Relaxed surfaces of RbHfNO (Pbca)

Miller indices refer to the conventional cell with roughly a = 6.2 Å, b = 12.4 Å, c = 17.3 Å. A slab's termination, or an adsorbate's site, needn't be the most stable one. Unless it was free, the lattice is the bulk crystal's, which may come from another functional.

A (001) slab (16 Hf, 16 N, 16 O and 16 Rb atoms), relaxed in r2SCAN+rVV10 with the first 30 atoms held:
64
Lattice="6.1299 0 0 0 12.0618 0 0 0 31.9874" pbc="T T F"
O 4.213 2.067 12.384
O 4.982 8.098 12.384
Rb 1.328 3.192 12.745
Rb 1.737 9.223 12.745
Hf 4.496 0.152 12.934
Hf 4.699 6.183 12.934
N 2.804 5.794 13.4
N 0.261 11.825 13.4
N 5.869 5.794 14.492
N 3.326 11.825 14.492
Hf 1.431 0.152 14.958
Hf 1.634 6.183 14.958
Rb 4.393 3.192 15.147
Rb 4.802 9.223 15.147
O 1.148 2.067 15.508
O 1.917 8.098 15.508
O 2.153 4.983 16.48
O 0.912 11.014 16.48
Hf 1.423 3.23 17.121
Hf 1.642 9.261 17.121
Rb 4.526 0.042 17.156
Rb 4.669 6.073 17.156
N 5.844 3.588 18.073
N 3.351 9.619 18.073
N 2.779 2.443 18.348
N 0.286 8.474 18.348
Hf 4.488 2.801 19.3
Rb 1.461 5.989 19.265
Hf 4.706 8.832 19.3
Rb 1.604 12.02 19.265
O 2.066 0.9 8.12
O 0.999 6.931 8.12
Rb 4.694 0.129 8.513
Rb 4.5 6.16 8.513
Hf 1.564 2.645 8.593
Hf 1.501 8.676 8.593
N 2.996 3.486 9.64
N 0.069 9.517 9.64
N 6.129 2.41 9.76
N 3.066 8.441 9.76
Rb 1.647 5.898 10.686
Rb 1.418 11.928 10.686
Hf 4.605 3.198 10.774
Hf 4.59 9.229 10.774
O 5.199 4.996 11.394
O 3.996 11.027 11.394
O 5.125 1.014 19.943
O 4.07 7.045 19.943
O 4.221 3.965 20.922
O 4.974 9.996 20.922
Rb 1.31 2.771 21.289
Rb 1.755 8.802 21.289
Hf 4.581 5.86 21.48
Hf 4.614 11.89 21.48
N 2.692 0.076 21.971
N 0.373 6.107 21.971
N 5.779 0.318 23.014
N 3.415 6.349 23.014
Hf 1.604 5.74 23.479
Hf 1.461 11.771 23.479
Rb 4.444 2.988 23.681
Rb 4.751 9.019 23.681
O 1.648 3.886 23.794
O 1.417 9.916 23.794

A (011) slab (32 Hf, 32 N, 32 O and 32 Rb atoms), relaxed in r2SCAN+rVV10 with the first 73 atoms held:
128
Lattice="6.1299 0 0 0 20.8926 0 0 0 36.113" pbc="T T F"
Rb 1.737 16.751 12.198
O 2.153 2.017 12.603
O 4.213 7.045 12.619
O 1.917 13.845 12.874
O 3.977 18.873 12.89
Rb 4.393 4.139 13.296
Rb 1.461 9.56 13.321
Rb 1.461 20.055 13.39
Rb 4.802 14.79 13.585
Hf 1.423 2.506 14.405
O 1.148 4.494 14.423
Hf 4.496 7.702 14.501
O 3.977 9.637 14.602
N 5.844 1.521 14.663
N 0.261 17.718 14.701
Hf 4.496 18.323 14.749
N 0.286 11.744 14.821
Hf 1.642 13.199 14.755
N 0.261 7.546 15.087
N 3.326 16.827 15.331
N 3.351 12.629 15.597
Hf 1.431 6.049 15.669
N 3.326 6.654 15.718
Hf 4.706 11.173 15.663
N 2.779 1.958 15.756
O 0.912 14.735 15.816
Hf 1.431 16.671 15.917
Hf 4.488 0.974 16.013
O 4.213 19.878 15.995
Rb 1.737 9.582 16.833
Rb 4.526 4.317 17.028
Rb 4.526 14.812 17.097
Rb 1.328 20.233 17.122
O 0.912 5.499 17.528
O 4.982 10.527 17.544
O 5.218 1.462 17.815
O 1.148 17.327 17.799
Rb 4.802 7.621 18.22
Rb 1.604 13.042 18.246
Rb 1.604 2.644 18.314
Rb 4.393 18.272 18.509
Hf 1.642 5.988 19.329
O 1.917 7.976 19.348
Hf 4.699 11.183 19.425
O 5.218 13.119 19.526
N 2.804 0.308 19.625
N 3.351 5.003 19.587
Hf 4.699 0.913 19.673
N 2.779 15.226 19.745
Hf 1.423 16.681 19.679
N 2.804 11.027 20.011
N 5.869 20.309 20.255
N 5.844 16.11 20.522
Hf 1.634 9.531 20.593
N 5.869 10.136 20.642
Hf 4.488 14.655 20.587
N 0.286 5.44 20.68
O 2.153 18.217 20.74
Hf 1.634 20.153 20.842
O 4.982 2.467 20.919
Hf 4.706 4.456 20.937
Rb 1.328 13.064 21.758
Rb 1.737 2.822 22.047
Rb 4.669 7.799 21.952
Rb 4.669 18.294 22.021
O 2.153 8.981 22.452
O 4.213 14.009 22.468
O 3.977 4.944 22.739
O 1.917 20.809 22.723
Rb 4.393 11.103 23.144
Rb 1.461 6.126 23.239
Rb 1.461 16.524 23.17
Rb 4.802 0.861 23.433
Rb 1.322 7.126 7.934
O 0.888 9.864 8.073
Rb 4.419 10.904 8.576
Hf 1.631 19.96 9.53
O 1.873 1.01 9.644
Hf 4.764 4.275 9.621
O 5.271 6.156 9.613
N 3.307 19.076 9.839
Hf 1.333 9.753 9.914
N 2.793 14.507 9.921
Hf 4.657 14.962 9.851
N 2.742 8.316 10.061
N 2.986 4.1 10.348
N 5.734 13.513 10.545
Hf 4.482 7.702 10.749
Hf 1.691 2.638 10.784
N 5.956 3.351 10.832
O 2.103 11.437 10.762
N 5.787 9.175 10.875
N 0.335 19.385 10.858
Hf 1.573 13.319 10.975
O 4.952 16.474 11.08
Hf 4.71 18.45 11.103
Rb 4.696 0.886 11.948
Rb 1.351 6.2 11.869
Rb 4.548 11.378 12.181
Hf 1.379 9.523 24.238
O 1.05 11.496 24.236
Hf 4.465 14.686 24.347
O 3.945 16.619 24.346
N 5.843 8.452 24.487
Hf 4.411 4.457 24.634
N 0.293 18.75 24.617
Hf 1.621 20.201 24.624
N 0.241 3.983 24.806
N 0.217 14.568 24.984
N 3.239 2.871 25.069
N 3.316 19.605 25.441
Hf 4.704 18.11 25.472
O 0.796 0.935 25.591
N 2.711 9.072 25.649
Hf 1.372 13.027 25.553
N 3.311 13.634 25.576
O 3.929 6.022 25.727
Hf 1.429 2.771 25.769
Hf 4.421 8.016 25.857
Rb 1.715 16.891 26.643
Rb 1.195 6.586 26.743
Rb 4.388 11.335 26.911
Rb 4.524 0.563 27.027
O 5.027 17.389 27.21
O 0.787 12.459 27.308
O 5.211 8.446 27.547
Rb 5.095 14.739 27.782
Rb 1.285 9.903 28.084

A (102) slab (48 Hf, 48 N, 48 O and 48 Rb atoms), relaxed in r2SCAN+rVV10 with the first 64 atoms held:
192
Lattice="12.0618 0 0 0 21.0076 0 0 0 29.7926" pbc="T T F"
O 11.014 2.434 12.928
Hf 0.152 6.799 12.93
O 7.079 12.937 12.928
Hf 5.879 17.302 12.93
Hf 3.23 1.614 12.969
O 2.067 7.411 13.021
Hf 2.801 12.118 12.969
O 3.964 17.915 13.021
Hf 9.261 1.487 13.146
N 5.794 4.732 13.135
Hf 6.183 6.68 13.094
Hf 8.832 11.991 13.146
N 0.237 15.236 13.135
Hf 11.91 17.184 13.094
O 11.014 8.338 13.396
N 3.588 10.331 13.354
O 7.079 18.841 13.396
N 2.443 20.835 13.354
O 8.098 6.962 13.646
O 9.995 17.466 13.646
O 2.067 3.085 13.686
O 3.964 13.589 13.686
O 4.983 1.709 13.936
O 1.048 12.213 13.936
N 8.474 10.22 13.978
N 9.619 20.724 13.978
Hf 0.152 3.367 14.238
N 11.825 5.314 14.197
Hf 3.23 8.56 14.186
Hf 5.879 13.87 14.238
N 6.268 15.818 14.197
Hf 2.801 19.064 14.186
O 8.098 2.636 14.311
O 9.995 13.14 14.311
Hf 6.183 3.248 14.402
O 4.983 7.613 14.404
Hf 9.261 8.433 14.363
Hf 11.91 13.752 14.402
O 1.048 18.117 14.404
Hf 8.832 18.936 14.363
Rb 3.192 5.224 15.445
Rb 2.839 15.728 15.445
Rb 5.989 10.279 15.468
Rb 0.042 20.783 15.468
Rb 12.02 10.195 15.584
Rb 6.073 20.699 15.584
Rb 9.223 4.985 15.778
Rb 8.869 15.489 15.778
N 11.825 2.639 16.048
N 2.443 8.765 16.003
N 6.268 13.143 16.048
N 3.588 19.269 16.003
N 5.794 3.831 16.262
N 9.619 8.208 16.307
N 0.237 14.334 16.262
N 8.474 18.712 16.307
Rb 3.192 1.485 16.532
Rb 2.839 11.989 16.532
Rb 0.042 6.778 16.726
Rb 5.989 17.282 16.726
Rb 6.073 6.694 16.842
Rb 12.02 17.198 16.842
Rb 9.223 1.246 16.865
Rb 8.869 11.75 16.865
Hf 3.267 5.251 8.03
O 10.989 5.863 8.05
Hf 0.078 10.329 7.959
Hf 2.764 15.755 8.03
O 7.104 16.367 8.05
Hf 5.953 20.833 7.959
O 4.163 0.507 8.129
Hf 6.2 10.29 8.12
O 1.868 11.011 8.129
Hf 11.892 20.794 8.12
Hf 9.266 5.03 8.23
Hf 8.827 15.533 8.23
N 5.733 8.473 8.309
N 0.298 18.977 8.309
O 7.129 1.239 8.523
N 2.598 3.564 8.523
O 10.964 11.743 8.523
N 3.433 14.068 8.523
O 2.093 6.525 8.886
O 3.938 17.029 8.886
O 4.934 5.404 8.992
O 1.097 15.908 8.992
O 10.248 0.103 9.086
O 7.844 10.607 9.086
O 1.139 0.761 9.172
Hf 2.919 1.689 9.158
N 9.476 3.413 9.219
N 11.927 8.882 9.19
O 4.892 11.265 9.172
Hf 3.112 12.193 9.158
N 8.617 13.917 9.219
N 6.166 19.385 9.19
O 8.099 6.186 9.275
Hf 0.145 6.892 9.256
O 9.994 16.69 9.275
Hf 5.886 17.396 9.256
Hf 6.206 6.888 9.426
Hf 11.887 17.392 9.426
Hf 8.864 1.52 9.48
Hf 9.229 12.023 9.48
Rb 0.068 3.388 10.333
Rb 3.187 8.832 10.326
Rb 5.963 13.891 10.333
Rb 2.844 19.336 10.326
Rb 6.068 3.298 10.525
Rb 12.024 13.802 10.525
Rb 9.234 8.543 10.778
Rb 8.859 19.047 10.778
N 3.555 1.802 10.999
N 2.476 12.306 10.999
N 11.792 6.245 11.054
N 6.3 16.749 11.054
N 5.854 7.421 11.267
N 0.177 17.925 11.267
N 8.397 1.286 11.352
N 9.695 11.79 11.352
Rb 3.174 5.068 11.619
Rb 2.857 15.572 11.619
Rb 0.077 10.344 11.776
Rb 6.052 10.306 11.817
Rb 5.953 20.847 11.776
Rb 12.04 20.81 11.817
Rb 9.232 4.811 11.994
Rb 8.861 15.315 11.994
O 2.107 3.839 17.833
O 3.924 14.343 17.833
Hf 0.187 3.254 17.916
O 7.071 9.4 17.861
Hf 5.843 13.758 17.916
O 11.021 19.903 17.861
Hf 2.779 8.525 17.962
Hf 3.252 19.028 17.962
N 5.766 1.139 18.057
Hf 6.165 3.082 18.074
Hf 8.799 8.436 18.126
N 0.265 11.643 18.057
Hf 11.928 13.585 18.074
Hf 9.294 18.94 18.126
O 11.028 4.765 18.407
N 3.623 6.775 18.375
O 7.065 15.269 18.407
N 2.408 17.278 18.375
O 8.09 3.339 18.549
O 10.003 13.843 18.549
O 3.88 10.002 18.717
O 2.151 20.506 18.717
O 1.032 8.581 18.921
O 4.999 19.084 18.921
N 8.416 6.675 18.984
N 9.677 17.179 18.984
Hf 3.197 4.957 19.136
Hf 2.834 15.46 19.136
N 11.937 1.761 19.203
Hf 5.834 10.276 19.228
N 6.155 12.265 19.203
Hf 0.197 20.779 19.228
Hf 9.207 4.844 19.335
O 9.951 9.559 19.322
Hf 8.885 15.348 19.335
O 8.142 20.063 19.322
O 4.979 3.974 19.432
Hf 11.913 10.177 19.373
O 1.052 14.478 19.432
Hf 6.179 20.681 19.373
Rb 3.247 1.732 20.247
Rb 2.784 12.236 20.247
Rb 12.015 6.587 20.537
Rb 5.887 6.659 20.474
Rb 6.078 17.091 20.537
Rb 0.144 17.163 20.474
Rb 9.344 1.404 20.574
Rb 8.749 11.908 20.574
N 2.224 5.053 20.814
N 3.807 15.556 20.814
N 6.196 9.479 20.966
N 11.896 19.983 20.966
N 5.654 0.32 21.128
N 0.377 10.824 21.128
N 9.401 4.454 21.221
N 8.692 14.958 21.221
Rb 2.896 8.766 21.402
Rb 3.135 19.27 21.402
Rb 6.452 3.02 21.747
Rb 0.053 3.335 21.718
Rb 8.728 8.254 21.652
Rb 11.64 13.524 21.747
Rb 5.977 13.838 21.718
Rb 9.364 18.758 21.652

A (011) slab (32 Hf, 32 N, 32 O and 32 Rb atoms), relaxed in r2SCAN+rVV10 with the first 64 atoms held:
128
Lattice="6.1299 0 0 0 20.8926 0 0 0 34.7768" pbc="T T F"
Rb 1.328 6.101 12.874
Rb 4.669 0.836 13.069
Rb 4.669 11.331 13.138
Rb 1.737 16.751 13.163
O 2.153 2.017 13.569
O 4.213 7.045 13.585
O 1.917 13.845 13.84
O 3.977 18.873 13.856
Rb 4.393 4.139 14.261
Rb 1.461 9.56 14.286
Rb 1.461 20.055 14.355
Rb 4.802 14.79 14.55
Hf 1.423 2.506 15.37
O 1.148 4.494 15.388
Hf 4.496 7.702 15.466
N 5.844 1.521 15.628
O 3.977 9.637 15.567
Hf 1.642 13.199 15.72
N 0.261 17.718 15.666
Hf 4.496 18.323 15.714
N 0.286 11.744 15.786
N 0.261 7.546 16.052
N 3.326 16.827 16.296
Hf 1.431 6.049 16.634
Hf 4.706 11.173 16.628
N 3.351 12.629 16.563
N 2.779 1.958 16.721
N 3.326 6.654 16.683
O 0.912 14.735 16.781
Hf 1.431 16.671 16.883
Hf 4.488 0.974 16.978
O 4.213 19.878 16.96
Rb 1.737 9.582 17.799
Rb 4.526 4.317 17.993
Rb 4.526 14.812 18.062
Rb 1.328 20.233 18.088
O 0.912 5.499 18.493
O 4.982 10.527 18.509
O 5.218 1.462 18.78
O 1.148 17.327 18.764
Rb 4.802 7.621 19.185
Rb 1.604 13.042 19.211
Rb 1.604 2.644 19.28
Rb 4.393 18.272 19.474
Hf 1.642 5.988 20.295
O 1.917 7.976 20.313
Hf 4.699 11.183 20.39
O 5.218 13.119 20.491
N 2.804 0.308 20.59
Hf 4.699 0.913 20.639
N 3.351 5.003 20.552
Hf 1.423 16.681 20.645
N 2.779 15.226 20.71
N 2.804 11.027 20.977
N 5.869 20.309 21.22
N 5.844 16.11 21.487
N 0.286 5.44 21.645
Hf 1.634 9.531 21.559
N 5.869 10.136 21.607
Hf 4.488 14.655 21.553
O 2.153 18.217 21.706
Hf 1.634 20.153 21.807
O 4.982 2.467 21.884
Hf 4.706 4.456 21.902
Rb 1.633 2.577 8.24
Rb 4.81 18.071 8.257
Rb 5.033 8.351 8.47
Rb 0.98 13.184 8.529
O 5.096 3.421 8.714
O 0.898 19.502 8.678
O 0.823 10.295 8.963
O 5.332 15.415 8.986
Rb 1.69 6.079 9.425
Rb 1.698 16.6 9.449
Rb 4.875 0.636 9.595
Rb 4.339 11.384 9.878
Hf 1.638 19.895 10.41
O 1.894 1.025 10.473
Hf 4.747 4.185 10.458
O 5.238 6.182 10.5
N 3.393 18.911 10.636
N 2.887 8.323 10.685
Hf 1.407 9.724 10.73
N 2.8 14.185 10.668
Hf 4.718 14.865 10.74
N 2.791 4.051 10.991
N 5.886 13.331 11.327
Hf 1.639 2.584 11.714
Hf 4.495 7.648 11.673
N 5.889 9.05 11.656
N 5.882 3.193 11.787
O 2.154 11.262 11.806
N 0.283 19.347 11.799
Hf 1.641 13.199 11.947
Hf 4.703 18.373 12.044
O 4.969 16.383 12.053
Rb 1.347 13.095 22.729
Rb 4.657 7.799 22.873
Rb 1.737 2.778 22.95
Rb 4.699 18.286 22.964
O 2.116 8.894 23.41
O 4.193 14.046 23.443
O 4.022 5.008 23.708
O 1.82 20.875 23.681
Rb 1.425 6.016 24.34
Rb 4.404 11.075 24.28
Rb 1.672 16.538 24.358
Rb 4.803 0.8 24.526
Hf 1.435 9.326 25.214
O 1.327 11.313 25.288
Hf 4.642 14.535 25.304
N 0.154 3.522 25.438
Hf 4.465 4.327 25.51
N 5.767 8.481 25.451
N 0.224 18.759 25.467
Hf 1.639 20.16 25.514
N 0.465 14.216 25.59
O 4.286 16.487 25.573
N 3.114 2.912 25.852
N 3.419 19.399 25.96
Hf 1.568 12.878 26.444
N 3.43 13.361 26.378
Hf 4.796 18.169 26.433
N 2.8 8.638 26.483
O 1.001 0.783 26.653
Hf 1.391 2.683 26.663
O 4.37 5.904 26.733
Hf 4.521 7.85 26.803

A (102) slab (48 Hf, 48 N, 48 O and 48 Rb atoms), relaxed in r2SCAN+rVV10 with the first 80 atoms held:
192
Lattice="12.0618 0 0 0 21.0076 0 0 0 30.8559" pbc="T T F"
Rb 2.839 1.875 12.928
Rb 3.192 12.379 12.928
Rb 0.042 6.93 12.95
Rb 5.989 17.434 12.95
Rb 6.073 6.846 13.067
Rb 12.02 17.35 13.067
Rb 8.869 1.636 13.26
Rb 9.223 12.14 13.26
N 3.588 5.416 13.485
N 11.825 9.794 13.531
N 2.443 15.92 13.485
N 6.268 20.298 13.531
N 0.237 0.482 13.744
N 5.794 10.985 13.744
N 8.474 4.859 13.79
N 9.619 15.363 13.79
Rb 3.192 8.64 14.015
Rb 2.839 19.143 14.015
Rb 5.989 3.429 14.209
Rb 0.042 13.933 14.209
Rb 12.02 3.345 14.325
Rb 9.223 8.401 14.348
Rb 6.073 13.849 14.325
Rb 8.869 18.904 14.348
Hf 3.23 5.192 15.429
O 11.014 6.011 15.388
Hf 0.152 10.376 15.39
Hf 2.801 15.695 15.429
O 7.079 16.515 15.388
Hf 5.879 20.88 15.39
O 3.964 0.484 15.481
O 2.067 10.988 15.481
Hf 9.261 5.064 15.606
N 5.794 8.31 15.596
Hf 6.183 10.258 15.555
Hf 8.832 15.568 15.606
N 0.237 18.814 15.596
Hf 11.91 20.762 15.555
N 2.443 3.405 15.814
N 3.588 13.908 15.814
O 7.079 1.411 15.857
O 11.014 11.915 15.857
O 9.995 0.035 16.106
O 2.067 6.663 16.147
O 8.098 10.539 16.106
O 3.964 17.166 16.147
N 9.619 3.293 16.439
O 4.983 5.287 16.396
N 8.474 13.797 16.439
O 1.048 15.791 16.396
Hf 2.801 1.634 16.647
Hf 3.23 12.137 16.647
Hf 0.152 6.944 16.698
N 11.825 8.892 16.657
Hf 5.879 17.448 16.698
N 6.268 19.396 16.657
Hf 8.832 1.506 16.824
O 8.098 6.214 16.772
Hf 9.261 12.01 16.824
O 9.995 16.717 16.772
O 1.048 0.687 16.865
Hf 6.183 6.826 16.863
O 4.983 11.191 16.865
Hf 11.91 17.329 16.863
Rb 0.042 3.353 17.928
Rb 3.192 8.801 17.906
Rb 5.989 13.856 17.928
Rb 2.839 19.305 17.906
Rb 6.073 3.269 18.045
Rb 12.02 13.773 18.045
Rb 9.223 8.562 18.238
Rb 8.869 19.066 18.238
N 3.588 1.839 18.463
N 11.825 6.216 18.509
N 2.443 12.342 18.463
N 6.268 16.72 18.509
N 5.794 7.408 18.722
N 0.237 17.912 18.722
N 8.474 1.282 18.768
N 9.619 11.786 18.768
Rb 5.512 20.916 8.024
Rb 6.055 10.322 8.073
Rb 11.946 20.667 8.119
Rb 2.761 5.595 8.16
Rb 9.276 15.593 8.317
Rb 9.297 5.272 8.47
N 3.632 8.715 8.619
N 2.65 19.861 8.626
N 6.152 2.572 8.7
N 11.618 13.485 8.661
Rb 9.759 11.567 8.781
N 6.619 14.526 8.832
N 0.175 4.335 8.895
N 8.317 8.598 8.95
Rb 2.703 12.148 8.975
N 9.832 18.83 8.974
Rb 2.768 1.822 9.1
Rb 6.06 7.032 9.187
Rb 0.031 7.367 9.168
Rb 5.875 17.217 9.171
Rb 0.31 17.345 9.203
Rb 8.738 1.443 9.518
O 7.096 20.153 10.349
Hf 5.848 3.411 10.428
O 10.965 9.63 10.434
O 3.922 4.104 10.497
Hf 3.221 8.724 10.516
Hf 0.053 13.992 10.48
O 1.979 14.618 10.523
Hf 2.822 19.38 10.503
N 0.104 1.384 10.557
Hf 11.885 3.384 10.566
N 5.752 11.788 10.577
Hf 6.296 13.719 10.578
Hf 8.831 19.078 10.63
Hf 9.208 8.666 10.694
O 7.109 4.978 10.775
N 2.325 6.978 10.928
O 10.933 15.558 10.938
N 3.559 17.552 10.87
O 9.94 3.607 11.106
O 2.048 10.273 11.15
O 3.971 20.829 11.317
N 9.635 6.815 11.352
N 8.317 17.298 11.408
O 0.999 19.402 11.398
O 4.975 8.793 11.535
O 8.028 13.953 11.56
Hf 3.207 15.729 11.622
Hf 5.913 0.041 11.716
Hf 2.743 5.186 11.692
Hf 0.139 10.534 11.704
N 11.78 12.471 11.727
O 4.952 14.779 11.714
N 6.31 1.989 11.77
Hf 8.804 5.071 11.819
Hf 6.183 10.333 11.899
Hf 9.176 15.546 11.872
O 9.949 20.235 11.901
Hf 11.846 20.9 11.867
O 1.047 4.177 11.981
O 8.068 9.675 12.025
Rb 3.146 5.056 18.893
Rb 2.831 15.6 18.994
Rb 5.986 20.847 19.203
Rb 0.064 10.345 19.278
Rb 12.001 20.771 19.296
Rb 9.176 4.864 19.408
Rb 6.137 10.283 19.367
Rb 8.884 15.326 19.434
Hf 2.892 12.177 20.34
Hf 5.874 17.286 20.337
Hf 3.248 1.601 20.37
O 10.973 2.417 20.441
Hf 0.134 6.796 20.35
O 1.982 7.606 20.493
Hf 11.9 17.281 20.535
O 3.956 17.959 20.456
Hf 9.198 1.474 20.577
Hf 6.079 6.749 20.558
N 3.564 10.31 20.602
Hf 8.953 11.948 20.596
O 7.208 12.942 20.552
N 0.136 15.298 20.618
N 5.695 4.776 20.668
O 4.252 13.623 20.712
N 2.517 20.754 20.658
O 10.838 8.199 20.782
O 7.114 18.808 20.757
O 2 3.095 20.902
O 9.958 17.659 20.883
O 8.006 7.102 21.035
O 5.061 1.792 21.194
N 8.559 10.089 21.253
O 1.136 12.445 21.267
N 9.561 20.649 21.375
O 8.023 2.78 21.519
N 6.381 15.728 21.473
Hf 2.788 19.088 21.546
Hf 0.199 3.345 21.594
N 12.021 5.237 21.578
Hf 3.17 8.727 21.574
O 10.222 13.108 21.617
Hf 5.921 13.908 21.644
Hf 8.781 18.939 21.736
Hf 6.169 3.262 21.77
O 4.75 7.628 21.784
Hf 9.21 8.41 21.799
Hf 11.989 13.831 21.832
O 1 18.363 21.791
Rb 3.024 5.328 22.751
Rb 11.846 20.623 23.273

A (102) slab (48 Hf, 48 N, 48 O and 48 Rb atoms), relaxed in r2SCAN+rVV10 with the first 80 atoms held:
192
Lattice="12.0618 0 0 0 21.0076 0 0 0 30.8559" pbc="T T F"
Rb 2.839 1.875 12.928
Rb 3.192 12.379 12.928
Rb 0.042 6.93 12.95
Rb 5.989 17.434 12.95
Rb 6.073 6.846 13.067
Rb 12.02 17.35 13.067
Rb 8.869 1.636 13.26
Rb 9.223 12.14 13.26
N 3.588 5.416 13.485
N 11.825 9.794 13.531
N 2.443 15.92 13.485
N 6.268 20.298 13.531
N 0.237 0.482 13.744
N 5.794 10.985 13.744
N 8.474 4.859 13.79
N 9.619 15.363 13.79
Rb 3.192 8.64 14.015
Rb 2.839 19.143 14.015
Rb 5.989 3.429 14.209
Rb 0.042 13.933 14.209
Rb 12.02 3.345 14.325
Rb 9.223 8.401 14.348
Rb 6.073 13.849 14.325
Rb 8.869 18.904 14.348
Hf 3.23 5.192 15.429
O 11.014 6.011 15.388
Hf 0.152 10.376 15.39
Hf 2.801 15.695 15.429
O 7.079 16.515 15.388
Hf 5.879 20.88 15.39
O 3.964 0.484 15.481
O 2.067 10.988 15.481
Hf 9.261 5.064 15.606
N 5.794 8.31 15.596
Hf 6.183 10.258 15.555
Hf 8.832 15.568 15.606
N 0.237 18.814 15.596
Hf 11.91 20.762 15.555
N 2.443 3.405 15.814
N 3.588 13.908 15.814
O 7.079 1.411 15.857
O 11.014 11.915 15.857
O 9.995 0.035 16.106
O 2.067 6.663 16.147
O 8.098 10.539 16.106
O 3.964 17.166 16.147
N 9.619 3.293 16.439
O 4.983 5.287 16.396
N 8.474 13.797 16.439
O 1.048 15.791 16.396
Hf 2.801 1.634 16.647
Hf 3.23 12.137 16.647
Hf 0.152 6.944 16.698
N 11.825 8.892 16.657
Hf 5.879 17.448 16.698
N 6.268 19.396 16.657
Hf 8.832 1.506 16.824
O 8.098 6.214 16.772
Hf 9.261 12.01 16.824
O 9.995 16.717 16.772
O 1.048 0.687 16.865
Hf 6.183 6.826 16.863
O 4.983 11.191 16.865
Hf 11.91 17.329 16.863
Rb 0.042 3.353 17.928
Rb 3.192 8.801 17.906
Rb 5.989 13.856 17.928
Rb 2.839 19.305 17.906
Rb 6.073 3.269 18.045
Rb 12.02 13.773 18.045
Rb 9.223 8.562 18.238
Rb 8.869 19.066 18.238
N 3.588 1.839 18.463
N 11.825 6.216 18.509
N 2.443 12.342 18.463
N 6.268 16.72 18.509
N 5.794 7.408 18.722
N 0.237 17.912 18.722
N 8.474 1.282 18.768
N 9.619 11.786 18.768
Rb 5.527 20.905 8.008
Rb 6.035 10.29 8.084
Rb 11.959 20.658 8.131
Rb 2.732 5.599 8.159
Rb 9.268 15.621 8.331
Rb 9.274 5.319 8.47
N 3.595 8.709 8.612
N 2.671 19.853 8.621
N 6.154 2.56 8.71
N 11.615 13.532 8.687
N 6.599 14.508 8.805
N 0.15 4.345 8.894
Rb 2.633 12.134 8.928
N 8.271 8.53 8.974
Rb 9.582 11.74 9.015
N 9.838 18.82 8.97
Rb 2.768 1.811 9.112
Rb 6.005 7 9.195
Rb 0.029 7.395 9.158
Rb 5.853 17.203 9.155
Rb 0.326 17.336 9.183
Rb 8.746 1.454 9.52
O 7.093 20.152 10.345
Hf 5.845 3.414 10.431
O 10.934 9.643 10.43
O 3.924 4.119 10.486
Hf 3.203 8.731 10.514
Hf 0.072 14.012 10.503
O 2.015 14.58 10.543
Hf 2.825 19.373 10.498
N 0.105 1.39 10.554
Hf 11.879 3.389 10.568
N 5.806 11.786 10.575
Hf 6.315 13.725 10.567
Hf 8.831 19.085 10.627
Hf 9.194 8.644 10.694
O 7.112 4.973 10.778
N 2.316 6.983 10.935
N 3.552 17.541 10.869
O 10.976 15.594 10.967
O 9.939 3.593 11.127
O 2.027 10.28 11.136
O 3.967 20.819 11.327
N 9.656 6.805 11.363
N 8.337 17.31 11.425
O 0.995 19.408 11.379
O 4.965 8.801 11.52
O 8.094 13.954 11.472
Hf 3.225 15.719 11.63
Hf 5.91 0.038 11.715
Hf 2.743 5.191 11.691
Hf 0.119 10.536 11.698
N 11.758 12.473 11.723
O 4.986 14.789 11.725
N 6.294 1.989 11.774
Hf 8.808 5.068 11.822
Hf 6.188 10.327 11.901
Hf 9.202 15.561 11.868
O 9.946 20.251 11.889
Hf 11.846 20.906 11.863
O 1.05 4.177 11.977
O 8.067 9.658 12.033
Rb 3.147 5.059 18.895
Rb 2.829 15.601 18.991
Rb 5.984 20.85 19.203
Rb 0.066 10.349 19.276
Rb 12.001 20.771 19.293
Rb 9.175 4.865 19.408
Rb 6.14 10.284 19.367
Rb 8.883 15.324 19.431
Hf 0.135 6.801 20.347
Hf 2.897 12.18 20.34
Hf 5.873 17.289 20.335
Hf 3.245 1.603 20.372
O 10.973 2.415 20.449
O 3.954 17.959 20.446
O 1.983 7.613 20.481
Hf 11.895 17.278 20.533
Hf 9.197 1.473 20.579
Hf 6.08 6.749 20.558
N 3.57 10.313 20.607
Hf 8.956 11.948 20.598
O 7.213 12.946 20.559
N 0.13 15.295 20.611
N 5.703 4.776 20.659
O 4.257 13.627 20.704
N 2.511 20.759 20.671
O 10.837 8.204 20.774
O 7.111 18.812 20.757
O 2.003 3.101 20.903
O 9.952 17.658 20.874
O 8.006 7.103 21.038
O 5.056 1.794 21.2
N 8.559 10.091 21.257
O 1.144 12.451 21.272
N 9.559 20.648 21.38
O 8.023 2.773 21.526
N 6.382 15.733 21.475
Hf 2.781 19.079 21.54
Hf 0.201 3.353 21.593
N 12.022 5.245 21.579
Hf 3.169 8.726 21.571
O 10.228 13.101 21.622
Hf 5.921 13.914 21.644
Hf 8.779 18.936 21.735
Hf 6.169 3.265 21.768
O 4.746 7.622 21.783
Hf 9.213 8.412 21.798
Hf 11.993 13.834 21.832
O 0.992 18.359 21.79
Rb 3.022 5.331 22.762
Rb 11.867 20.633 23.252
